Relaxed structures from a DFT study of an adatom of Cl on free-standing monolayer MoSi2N4

They can include metastable forms and reference structures, such as a clean host or a free molecule. Learned potentials proposed many of the starting structures, and made any amorphous part.

A slab (ClMo36N144Si72, charge -1), relaxed in HSE06:
253
Lattice="17.2989 0 0 -8.6494 14.9813 0 0 0 23" pbc="T T F"
N 15.857 0.838 6.735
N 5.762 13.314 6.735
N 8.654 13.314 6.735
N 1.442 0.832 6.754
N 4.324 0.832 6.756
N 7.208 0.833 6.756
N 10.091 0.832 6.756
N 12.974 0.832 6.754
N 0 3.331 6.752
N 2.883 3.329 6.756
N 5.766 3.329 6.756
N 8.649 3.329 6.756
N 11.532 3.329 6.756
N 14.415 3.331 6.752
N -1.442 5.827 6.754
N 1.442 5.826 6.755
N 4.325 5.826 6.756
N 7.208 5.826 6.756
N 10.091 5.826 6.756
N 12.974 5.826 6.755
N -2.883 8.323 6.754
N 0 8.323 6.754
N 2.883 8.323 6.755
N 5.766 8.323 6.756
N 8.649 8.323 6.756
N 11.533 8.323 6.755
N -4.324 10.819 6.754
N -1.442 10.82 6.754
N 1.441 10.819 6.754
N 4.323 10.819 6.752
N 7.208 10.82 6.754
N 10.092 10.819 6.752
N -5.765 13.316 6.752
N -2.883 13.317 6.755
N 0 13.317 6.755
N 2.882 13.316 6.752
Si 7.208 14.149 7.227
Si -0.002 1.664 7.259
Si 2.881 1.663 7.261
Si 5.765 1.664 7.26
Si 8.65 1.664 7.26
Si 11.535 1.663 7.261
Si 14.418 1.664 7.259
Si -1.442 4.161 7.258
Si 1.44 4.16 7.259
Si 4.324 4.161 7.26
Si 7.208 4.161 7.26
Si 10.092 4.161 7.26
Si 12.975 4.16 7.259
Si -2.883 6.658 7.258
Si 0 6.658 7.258
Si 2.883 6.659 7.259
Si 5.766 6.659 7.26
Si 8.649 6.659 7.26
Si 11.533 6.659 7.259
Si -4.325 9.156 7.258
Si -1.442 9.155 7.258
Si 1.442 9.156 7.258
Si 4.325 9.157 7.259
Si 7.208 9.158 7.261
Si 10.091 9.157 7.259
Si -5.767 11.653 7.258
Si -2.884 11.652 7.258
Si 0 11.652 7.258
Si 2.884 11.653 7.258
Si 5.766 11.654 7.259
Si 8.65 11.654 7.259
Si -7.21 14.148 7.259
Si -4.326 14.148 7.259
Si -1.442 14.149 7.259
Si 1.443 14.148 7.259
Si 4.327 14.148 7.259
N 7.208 14.149 8.948
N -0.005 1.665 8.987
N 2.881 1.664 8.991
N 5.766 1.664 8.991
N 8.65 1.664 8.991
N 11.534 1.664 8.991
N 14.421 1.665 8.987
N -1.442 4.162 8.989
N 1.441 4.16 8.99
N 4.324 4.161 8.991
N 7.208 4.161 8.991
N 10.091 4.161 8.991
N 12.975 4.16 8.99
N -2.883 6.659 8.989
N 0 6.659 8.989
N 2.883 6.659 8.99
N 5.766 6.659 8.991
N 8.649 6.659 8.991
N 11.533 6.658 8.99
N -4.324 9.155 8.989
N -1.442 9.155 8.989
N 1.441 9.155 8.989
N 4.325 9.157 8.99
N 7.208 9.157 8.991
N 10.09 9.157 8.99
N -5.766 11.652 8.989
N -2.883 11.652 8.989
N 0 11.652 8.989
N 2.882 11.652 8.989
N 5.763 11.656 8.987
N 8.653 11.656 8.987
N -7.21 14.144 8.987
N -4.326 14.149 8.99
N -1.442 14.149 8.99
N 1.443 14.149 8.99
N 4.327 14.144 8.987
Mo 2.878 -0.001 10.222
Mo 5.765 -0.001 10.221
Mo 8.651 -0.001 10.221
Mo 11.538 -0.001 10.222
Mo -1.442 2.495 10.221
Mo 1.438 2.493 10.222
Mo 4.322 2.496 10.223
Mo 7.208 2.496 10.222
Mo 10.093 2.496 10.223
Mo 12.978 2.493 10.222
Mo -2.883 4.993 10.221
Mo -0.001 4.993 10.221
Mo 2.882 4.993 10.221
Mo 5.766 4.994 10.222
Mo 8.65 4.994 10.222
Mo 11.534 4.993 10.221
Mo -4.325 7.491 10.221
Mo -1.442 7.491 10.221
Mo 1.441 7.491 10.221
Mo 4.325 7.492 10.221
Mo 7.208 7.493 10.223
Mo 10.091 7.492 10.221
Mo -5.767 9.988 10.221
Mo -2.883 9.988 10.221
Mo 0 9.988 10.221
Mo 2.883 9.988 10.221
Mo 5.768 9.993 10.222
Mo 8.647 9.993 10.222
Mo -7.21 12.485 10.221
Mo -4.326 12.484 10.221
Mo -1.442 12.484 10.221
Mo 1.442 12.484 10.221
Mo 4.326 12.485 10.221
Mo 7.208 12.515 10.212
Mo 5.793 14.966 10.212
Mo 8.623 14.966 10.212
N 7.208 14.149 11.386
N -0.013 1.653 11.456
N 2.879 1.662 11.453
N 5.766 1.664 11.453
N 8.65 1.664 11.453
N 11.536 1.662 11.453
N 14.429 1.653 11.456
N -1.442 4.163 11.451
N 1.441 4.161 11.451
N 4.324 4.161 11.453
N 7.208 4.161 11.453
N 10.092 4.161 11.453
N 12.975 4.161 11.451
N -2.883 6.659 11.452
N 0 6.659 11.452
N 2.883 6.659 11.452
N 5.766 6.659 11.453
N 8.65 6.659 11.453
N 11.533 6.659 11.452
N -4.324 9.155 11.452
N -1.442 9.155 11.452
N 1.441 9.155 11.452
N 4.325 9.156 11.451
N 7.208 9.16 11.453
N 10.091 9.156 11.451
N -5.765 11.651 11.451
N -2.883 11.652 11.452
N 0 11.652 11.452
N 2.882 11.651 11.451
N 5.769 11.669 11.456
N 8.646 11.669 11.456
N -7.224 14.143 11.456
N -4.326 14.149 11.451
N -1.442 14.148 11.452
N 1.442 14.149 11.451
N 4.341 14.143 11.456
Si -0.013 1.644 13.183
Si 14.429 1.644 13.183
Si 2.875 1.66 13.187
Si 5.764 1.663 13.186
Si 8.652 1.663 13.186
Si 11.54 1.66 13.187
Si -1.442 4.154 13.185
Si 1.436 4.156 13.184
Si 4.322 4.16 13.186
Si 7.208 4.161 13.186
Si 10.094 4.16 13.186
Si 12.979 4.156 13.184
Si -2.883 6.656 13.185
Si 0 6.656 13.185
Si 2.882 6.659 13.185
Si 5.766 6.661 13.186
Si 8.649 6.661 13.186
Si 11.533 6.659 13.185
Si -4.326 9.157 13.185
Si -1.442 9.155 13.185
Si 1.443 9.157 13.185
Si 4.327 9.162 13.184
Si 7.208 9.164 13.187
Si 10.089 9.162 13.184
Si -5.772 11.656 13.185
Si -2.885 11.653 13.185
Si 0.002 11.653 13.185
Si 2.889 11.656 13.185
Si 5.778 11.674 13.183
Si 8.638 11.674 13.183
Si -7.233 14.148 13.183
Si -4.332 14.147 13.184
Si -1.442 14.148 13.185
Si 1.449 14.147 13.184
Si 4.349 14.148 13.183
N 1.436 0.829 13.69
N 4.322 0.832 13.686
N 7.208 0.832 13.686
N 10.093 0.832 13.686
N 12.979 0.829 13.69
N -0.001 3.323 13.679
N 2.881 3.327 13.686
N 5.766 3.329 13.687
N 8.65 3.329 13.687
N 11.534 3.327 13.686
N 14.416 3.323 13.679
N -1.442 5.824 13.686
N 1.441 5.824 13.686
N 4.325 5.826 13.686
N 7.208 5.827 13.687
N 10.091 5.826 13.686
N 12.974 5.824 13.686
N -2.884 8.323 13.686
N 0 8.323 13.686
N 2.884 8.324 13.686
N 5.767 8.325 13.686
N 8.649 8.325 13.686
N 11.531 8.324 13.686
N -4.327 10.821 13.686
N -1.442 10.82 13.686
N 1.443 10.821 13.686
N 4.33 10.823 13.679
N 7.208 10.826 13.69
N 10.086 10.823 13.679
N -5.772 13.319 13.679
N -2.885 13.317 13.686
N 0.001 13.317 13.686
N 2.889 13.319 13.679
N 15.857 0.854 13.759
N 5.747 13.306 13.759
N 8.668 13.306 13.759
Si 7.208 14.149 14.181
Cl 7.208 14.15 16.265

A slab (ClMo36N144Si72, charge +1), relaxed in rev-vdW-DF2:
253
Lattice="17.4158 0 0 -8.7079 15.0825 0 0 0 23" pbc="T T F"
N 1.45 0.837 6.715
N 4.353 0.838 6.717
N 7.257 0.839 6.715
N 10.16 0.838 6.717
N 13.063 0.837 6.715
N 15.965 0.845 6.692
N 0.001 3.353 6.713
N 2.903 3.351 6.717
N 5.805 3.352 6.715
N 8.708 3.352 6.715
N 11.611 3.351 6.717
N 14.513 3.353 6.713
N -1.451 5.867 6.711
N 1.452 5.865 6.714
N 4.355 5.865 6.715
N 7.257 5.865 6.715
N 10.159 5.865 6.715
N 13.061 5.865 6.714
N -2.903 8.379 6.71
N 0 8.379 6.71
N 2.903 8.379 6.714
N 5.806 8.38 6.717
N 8.707 8.38 6.717
N 11.61 8.379 6.714
N -4.353 10.892 6.711
N -1.451 10.893 6.71
N 1.45 10.892 6.711
N 4.353 10.892 6.713
N 7.257 10.894 6.715
N 10.16 10.892 6.713
N -5.804 13.406 6.713
N -2.903 13.408 6.714
N 0 13.408 6.714
N 2.901 13.406 6.713
N 5.799 13.403 6.692
N 8.714 13.403 6.692
Si -0.002 1.677 7.204
Si 2.901 1.675 7.209
Si 5.805 1.677 7.209
Si 8.708 1.677 7.209
Si 11.612 1.675 7.21
Si 14.515 1.677 7.204
Si -1.451 4.192 7.204
Si 1.452 4.19 7.208
Si 4.354 4.189 7.209
Si 7.257 4.19 7.209
Si 10.159 4.189 7.209
Si 13.062 4.19 7.208
Si -2.903 6.704 7.205
Si 0 6.704 7.205
Si 2.903 6.703 7.207
Si 5.806 6.703 7.209
Si 8.707 6.703 7.209
Si 11.61 6.703 7.207
Si -4.353 9.217 7.205
Si -1.451 9.217 7.204
Si 1.451 9.217 7.205
Si 4.354 9.217 7.208
Si 7.257 9.219 7.209
Si 10.159 9.217 7.208
Si -5.803 11.73 7.204
Si -2.902 11.731 7.205
Si -0.001 11.731 7.205
Si 2.901 11.73 7.204
Si 5.804 11.732 7.204
Si 8.709 11.732 7.204
Si -7.257 14.243 7.204
Si -4.353 14.245 7.208
Si -1.451 14.245 7.207
Si 1.451 14.245 7.208
Si 4.354 14.243 7.204
Si 7.257 14.245 7.163
N 7.257 14.245 8.901
N -0.004 1.682 8.954
N 2.899 1.674 8.958
N 5.805 1.676 8.956
N 8.709 1.676 8.956
N 11.614 1.674 8.958
N 14.517 1.682 8.954
N -1.451 4.195 8.952
N 1.451 4.19 8.957
N 4.354 4.189 8.956
N 7.257 4.19 8.956
N 10.159 4.189 8.956
N 13.063 4.19 8.957
N -2.903 6.706 8.952
N 0 6.706 8.952
N 2.903 6.703 8.954
N 5.806 6.704 8.956
N 8.707 6.704 8.956
N 11.61 6.703 8.954
N -4.352 9.216 8.952
N -1.451 9.217 8.952
N 1.449 9.216 8.952
N 4.353 9.217 8.956
N 7.257 9.222 8.958
N 10.16 9.217 8.956
N -5.8 11.728 8.952
N -2.901 11.73 8.952
N -0.002 11.73 8.952
N 2.898 11.728 8.952
N 5.798 11.731 8.954
N 8.715 11.731 8.954
N -7.254 14.239 8.954
N -4.354 14.244 8.957
N -1.451 14.245 8.954
N 1.451 14.244 8.957
N 4.351 14.239 8.954
Mo 5.807 0 10.197
Mo 8.707 0 10.197
Mo -1.451 2.523 10.195
Mo 1.445 2.516 10.198
Mo 4.35 2.512 10.199
Mo 7.257 2.514 10.199
Mo 10.163 2.512 10.199
Mo 13.069 2.516 10.198
Mo -2.903 5.032 10.195
Mo 0 5.032 10.195
Mo 2.903 5.029 10.197
Mo 5.805 5.028 10.199
Mo 8.708 5.028 10.199
Mo 11.61 5.029 10.197
Mo -4.352 7.542 10.196
Mo -1.451 7.543 10.196
Mo 1.45 7.542 10.196
Mo 4.353 7.54 10.197
Mo 7.257 7.546 10.199
Mo 10.16 7.54 10.197
Mo -5.802 10.053 10.195
Mo -2.901 10.054 10.196
Mo -0.002 10.054 10.196
Mo 2.899 10.053 10.195
Mo 5.8 10.06 10.198
Mo 8.713 10.06 10.198
Mo -7.249 12.564 10.194
Mo -4.35 12.567 10.195
Mo -1.451 12.567 10.196
Mo 1.448 12.567 10.195
Mo 4.346 12.564 10.194
Mo 7.257 12.592 10.185
Mo -5.807 15.076 10.198
Mo 2.904 15.076 10.198
Mo 5.825 15.071 10.185
Mo 8.688 15.071 10.185
N 7.257 14.245 11.309
N -0.014 1.673 11.435
N 2.896 1.672 11.44
N 5.804 1.675 11.441
N 8.709 1.675 11.441
N 11.617 1.672 11.44
N 14.527 1.673 11.435
N -1.451 4.196 11.435
N 1.45 4.192 11.435
N 4.353 4.189 11.441
N 7.257 4.19 11.442
N 10.161 4.189 11.441
N 13.063 4.192 11.435
N -2.902 6.706 11.439
N 0 6.706 11.439
N 2.902 6.704 11.44
N 5.805 6.705 11.441
N 8.708 6.705 11.441
N 11.611 6.704 11.44
N -4.352 9.216 11.439
N -1.451 9.217 11.439
N 1.449 9.216 11.439
N 4.352 9.217 11.435
N 7.257 9.225 11.44
N 10.161 9.217 11.435
N -5.799 11.728 11.435
N -2.901 11.729 11.439
N -0.002 11.729 11.439
N 2.897 11.728 11.435
N 5.801 11.744 11.435
N 8.712 11.744 11.435
N -7.266 14.234 11.435
N -4.353 14.243 11.435
N -1.451 14.244 11.44
N 1.45 14.243 11.435
N 4.364 14.234 11.435
Si -0.015 1.651 13.183
Si 2.896 1.672 13.189
Si 5.803 1.675 13.189
Si 8.71 1.675 13.189
Si 11.617 1.672 13.189
Si 14.528 1.651 13.183
Si -1.451 4.184 13.185
Si 1.447 4.184 13.185
Si 4.352 4.188 13.189
Si 7.257 4.19 13.19
Si 10.161 4.188 13.189
Si 13.066 4.184 13.185
Si -2.902 6.702 13.187
Si 0 6.702 13.187
Si 2.902 6.703 13.188
Si 5.805 6.705 13.189
Si 8.708 6.705 13.189
Si 11.611 6.703 13.188
Si -4.355 9.218 13.187
Si -1.451 9.217 13.188
Si 1.453 9.218 13.187
Si 4.357 9.224 13.185
Si 7.257 9.225 13.189
Si 10.156 9.224 13.185
Si -5.81 11.734 13.185
Si -2.904 11.731 13.187
Si 0.002 11.731 13.187
Si 2.908 11.734 13.185
Si 5.82 11.756 13.183
Si 8.694 11.756 13.183
Si -7.286 14.244 13.183
Si -4.361 14.244 13.185
Si -1.451 14.245 13.188
Si 1.458 14.244 13.185
Si 4.383 14.244 13.183
N 1.443 0.833 13.68
N 4.35 0.837 13.678
N 7.257 0.838 13.681
N 10.163 0.837 13.678
N 13.07 0.833 13.68
N 15.965 0.839 13.733
N -0.002 3.34 13.666
N 2.9 3.349 13.678
N 11.613 3.349 13.678
N 14.515 3.34 13.666
N 5.804 3.351 13.682
N 8.709 3.351 13.682
N -1.451 5.862 13.679
N 1.451 5.862 13.678
N 4.354 5.865 13.681
N 7.257 5.866 13.682
N 10.159 5.865 13.681
N 13.062 5.862 13.678
N -2.903 8.379 13.68
N 0.001 8.379 13.68
N 2.905 8.381 13.678
N 5.806 8.383 13.678
N 8.707 8.383 13.678
N 11.608 8.381 13.678
N -4.357 10.895 13.679
N -1.451 10.894 13.68
N 1.455 10.895 13.679
N 4.363 10.9 13.666
N 7.257 10.902 13.68
N 10.15 10.9 13.666
N -5.816 13.411 13.666
N -2.906 13.408 13.678
N 0.003 13.408 13.678
N 2.913 13.411 13.666
N 5.805 13.406 13.733
N 8.709 13.406 13.733
Si 7.257 14.244 14.267
Cl 7.257 14.243 16.308

A slab (ClMo36N144Si72, net moment 1 μB), relaxed in rev-vdW-DF2:
253
Lattice="17.4158 0 0 -8.7079 15.0825 0 0 0 23" pbc="T T F"
N 1.453 0.837 6.714
N 4.354 0.838 6.715
N 7.256 0.838 6.715
N 10.157 0.837 6.714
N 13.056 0.835 6.694
N 15.97 0.835 6.695
N -0.001 3.351 6.715
N 2.902 3.352 6.717
N 5.805 3.352 6.717
N 8.708 3.352 6.717
N 11.611 3.351 6.715
N 14.513 3.358 6.694
N -1.451 5.867 6.713
N 1.451 5.865 6.717
N 4.354 5.865 6.716
N 7.256 5.865 6.716
N 10.159 5.865 6.717
N 13.061 5.867 6.713
N -2.903 8.38 6.713
N 0 8.379 6.715
N 2.903 8.379 6.717
N 5.805 8.379 6.716
N 8.707 8.379 6.717
N 11.61 8.379 6.715
N -4.354 10.893 6.713
N -1.451 10.893 6.713
N 1.452 10.893 6.715
N 4.354 10.893 6.717
N 7.256 10.893 6.717
N 10.159 10.893 6.715
N -5.804 13.406 6.713
N -2.903 13.407 6.713
N -0.001 13.406 6.713
N 2.901 13.405 6.714
N 5.805 13.407 6.715
N 8.709 13.405 6.714
Si -0.001 1.674 7.213
Si 2.902 1.676 7.216
Si 5.805 1.676 7.216
Si 8.708 1.676 7.216
Si 11.611 1.674 7.213
Si 14.513 1.676 7.177
Si -1.453 4.19 7.213
Si 1.45 4.189 7.218
Si 4.354 4.19 7.217
Si 7.257 4.19 7.217
Si 10.161 4.189 7.218
Si 13.064 4.19 7.213
Si -2.903 6.705 7.213
Si 0 6.703 7.216
Si 2.903 6.703 7.217
Si 5.805 6.703 7.217
Si 8.708 6.703 7.217
Si 11.611 6.703 7.216
Si -4.354 9.217 7.214
Si -1.451 9.217 7.214
Si 1.452 9.217 7.216
Si 4.354 9.217 7.217
Si 7.256 9.217 7.217
Si 10.159 9.217 7.216
Si -5.805 11.731 7.214
Si -2.903 11.731 7.214
Si 0 11.731 7.214
Si 2.902 11.731 7.216
Si 5.805 11.733 7.218
Si 8.708 11.731 7.216
Si -7.256 14.244 7.213
Si -4.354 14.244 7.214
Si -1.452 14.244 7.214
Si 1.45 14.244 7.213
Si 4.353 14.246 7.213
Si 7.258 14.246 7.213
N 14.513 1.676 8.911
N 0.002 1.67 8.958
N 2.902 1.675 8.961
N 5.805 1.676 8.96
N 8.708 1.675 8.961
N 11.609 1.67 8.958
N -1.456 4.194 8.958
N 1.448 4.188 8.962
N 4.353 4.19 8.961
N 7.257 4.19 8.961
N 10.162 4.188 8.962
N 13.066 4.194 8.958
N -2.903 6.708 8.957
N -0.001 6.703 8.96
N 2.902 6.702 8.961
N 5.805 6.703 8.961
N 8.708 6.702 8.961
N 11.611 6.703 8.96
N -4.354 9.219 8.958
N -1.452 9.219 8.958
N 1.451 9.217 8.959
N 4.354 9.218 8.961
N 7.256 9.218 8.961
N 10.159 9.217 8.96
N -5.804 11.73 8.958
N -2.903 11.731 8.957
N -0.002 11.73 8.958
N 2.902 11.731 8.961
N 5.805 11.735 8.962
N 8.708 11.731 8.961
N -7.253 14.242 8.957
N -4.353 14.244 8.958
N -1.453 14.244 8.958
N 1.448 14.242 8.957
N 4.348 14.246 8.958
N 7.263 14.246 8.958
Mo 5.805 -0.001 10.204
Mo 8.706 -0.002 10.203
Mo 14.513 0.024 10.193
Mo 1.449 2.509 10.205
Mo 4.354 2.513 10.204
Mo 7.256 2.513 10.204
Mo 10.162 2.509 10.205
Mo 13.082 2.502 10.193
Mo 15.944 2.502 10.193
Mo -2.903 5.033 10.202
Mo -0.006 5.028 10.205
Mo 2.899 5.026 10.206
Mo 5.805 5.027 10.206
Mo 8.711 5.026 10.206
Mo 11.616 5.028 10.205
Mo -4.354 7.544 10.203
Mo -1.452 7.544 10.203
Mo 1.451 7.542 10.204
Mo 4.354 7.541 10.206
Mo 7.257 7.541 10.206
Mo 10.159 7.542 10.204
Mo -5.804 10.055 10.204
Mo -2.903 10.056 10.203
Mo -0.001 10.056 10.204
Mo 2.902 10.055 10.204
Mo 5.805 10.059 10.206
Mo 8.708 10.055 10.204
Mo -7.254 12.568 10.203
Mo -4.353 12.568 10.203
Mo -1.452 12.568 10.203
Mo 1.449 12.568 10.203
Mo 4.351 12.573 10.205
Mo 7.259 12.573 10.205
Mo -8.703 15.08 10.202
Mo -5.803 15.081 10.203
Mo 2.898 15.08 10.202
N 14.513 1.676 11.339
N -0.012 1.667 11.446
N 2.903 1.674 11.446
N 5.805 1.675 11.449
N 8.707 1.674 11.446
N 11.622 1.667 11.446
N -1.465 4.184 11.446
N 1.445 4.186 11.449
N 4.353 4.189 11.45
N 7.258 4.189 11.45
N 10.165 4.186 11.449
N 13.075 4.184 11.446
N -2.903 6.708 11.445
N -0.001 6.704 11.446
N 2.901 6.703 11.45
N 8.709 6.703 11.45
N 11.611 6.704 11.446
N -4.354 9.218 11.448
N -1.452 9.218 11.448
N 1.451 9.217 11.449
N 4.354 9.218 11.45
N 7.257 9.218 11.45
N 10.16 9.217 11.449
N -5.804 11.731 11.448
N -2.903 11.731 11.448
N -0.001 11.73 11.448
N 2.901 11.731 11.446
N 5.805 11.738 11.449
N 8.709 11.731 11.446
N -7.253 14.242 11.445
N -4.353 14.244 11.448
N -1.452 14.244 11.448
N 1.447 14.242 11.445
N 4.352 14.259 11.446
N 7.258 14.259 11.446
N 5.805 6.703 11.451
Si -0.027 1.676 13.189
Si 2.896 1.675 13.191
Si 5.805 1.675 13.193
Si 8.715 1.675 13.191
Si 11.637 1.676 13.189
Si -1.465 4.166 13.189
Si 1.444 4.185 13.195
Si 4.352 4.188 13.195
Si 7.259 4.188 13.195
Si 10.166 4.186 13.195
Si 13.075 4.166 13.189
Si -2.903 6.697 13.192
Si -0.005 6.698 13.191
Si 2.901 6.702 13.195
Si 5.805 6.703 13.195
Si 8.71 6.702 13.195
Si 11.615 6.698 13.191
Si -4.354 9.215 13.193
Si -1.452 9.215 13.193
Si 1.451 9.217 13.193
Si 4.354 9.219 13.195
Si 7.256 9.219 13.195
Si 10.159 9.217 13.193
Si -5.807 11.732 13.193
Si -2.903 11.731 13.193
Si 0.001 11.732 13.193
Si 2.905 11.737 13.191
Si 5.805 11.739 13.195
Si 8.705 11.737 13.191
Si -7.262 14.248 13.192
Si -4.356 14.245 13.193
Si -1.45 14.245 13.193
Si 1.457 14.248 13.192
Si 4.367 14.268 13.189
Si 7.243 14.268 13.189
N 1.442 0.842 13.681
N 4.351 0.839 13.691
N 7.259 0.839 13.691
N 10.168 0.842 13.681
N 13.056 0.834 13.749
N 15.971 0.834 13.749
N -0.007 3.348 13.693
N 11.618 3.347 13.693
N 2.899 3.351 13.691
N 5.805 3.352 13.693
N 8.711 3.351 13.691
N 14.513 3.359 13.749
N -1.453 5.856 13.681
N 1.449 5.863 13.691
N 4.353 5.865 13.694
N 7.257 5.865 13.694
N 10.162 5.863 13.691
N 13.063 5.856 13.681
N -2.903 8.376 13.692
N 0 8.376 13.691
N 2.903 8.379 13.693
N 5.805 8.38 13.694
N 8.708 8.379 13.693
N 11.611 8.376 13.691
N -4.355 10.893 13.692
N -1.451 10.893 13.692
N 1.453 10.895 13.691
N 4.355 10.896 13.691
N 7.256 10.896 13.691
N 10.157 10.895 13.691
N -5.808 13.408 13.692
N -2.903 13.407 13.692
N 0.003 13.408 13.692
N 2.91 13.413 13.681
N 5.805 13.415 13.694
N 8.7 13.413 13.681
Si 14.513 1.676 14.243
Cl 14.513 1.679 16.306
